Relaxed point defects in ZnMg2S3 (Cmc21)

Each is one defect in a periodic cell, named by the atoms that it adds and removes. Nearby atoms may have rearranged, and its site needn't be the most stable one. Unless it was free, the lattice is the bulk crystal's, which may come from another functional.

Zn in place of one S atom (Mg24S35Zn13, charge -3, atomic moments summing to 0.4 μB), loosely relaxed in r2SCAN:
72
Lattice="11.8673 0 0 0 0 12.7778 5.9336 -10.2753 6.3889" pbc="T T T"
S 11.957 -1.023 2.279
S 4.084 -1.186 2.472
S 7.947 -1.134 2.481
Zn 6.04 -2.26 3.245
Mg 1.96 -2.207 3.249
Mg 10.046 -2.115 3.358
S 7.826 -5.731 5.541
S 11.918 -5.872 5.601
S 4.079 -5.578 5.586
S 6.162 -2.253 5.58
S 2.081 -2.325 5.683
S 10.116 -2.53 5.753
Mg 15.847 -7.947 6.202
Mg 7.899 -8.048 6.277
Mg 4.095 -1.14 6.33
Mg 8.346 -0.923 6.251
Mg 9.891 -4.777 6.434
Mg 13.858 -4.603 6.413
Zn 6.013 -4.457 6.356
Zn 11.923 -8.045 6.491
Zn 12.067 -0.92 6.529
S 15.978 -7.864 8.578
S 8.084 -7.954 8.655
S 5.983 -4.465 8.728
S 12.088 -8.014 8.824
S 4.075 -1.183 8.814
S 7.941 -1.147 8.756
S 9.955 -4.677 8.886
S 13.784 -4.616 8.865
S 11.916 -1.149 8.904
Zn 6.035 -2.263 9.536
Mg 10.028 -9.1 9.581
Zn 11.88 -5.828 9.608
Mg 4.006 -5.693 9.563
Mg 7.889 -5.749 9.631
Mg 2.033 -2.3 9.597
Mg 9.926 -2.325 9.565
Zn 6.132 -8.852 9.713
Mg 14.416 -9.185 9.928
Zn 16.818 -9.703 11.549
S 5.997 -2.34 11.91
S 9.687 -9.098 12.001
S 11.765 -5.723 11.966
S 3.928 -5.59 12.032
S 9.93 -2.282 12.02
S 1.979 -2.241 12.038
S 7.765 -5.798 12.064
S 13.451 -8.909 12.194
Mg 7.205 -8.469 12.425
Zn 5.923 -4.556 12.729
Zn 11.51 -7.909 12.813
Mg 9.78 -4.597 12.801
Mg 13.739 -4.549 12.8
Mg 4.031 -1.171 12.801
Zn 11.877 -1.163 12.77
Mg 7.944 -1.134 12.822
Mg 15.639 -7.937 12.866
S 7.767 -8.061 15.087
S 5.935 -4.436 15.098
S 11.739 -7.869 15.172
S 13.731 -4.567 15.248
S 15.823 -7.966 15.337
S 9.926 -4.524 15.255
Zn 5.92 -9.181 15.937
Mg 9.799 -9.124 15.924
Mg 13.74 -9.106 15.899
Mg 7.877 -5.735 15.856
Mg 3.962 -5.606 15.942
Zn 11.796 -5.698 16.027
S 5.933 -9.242 18.282
S 9.988 -9.137 18.383
S 13.789 -9.131 18.352
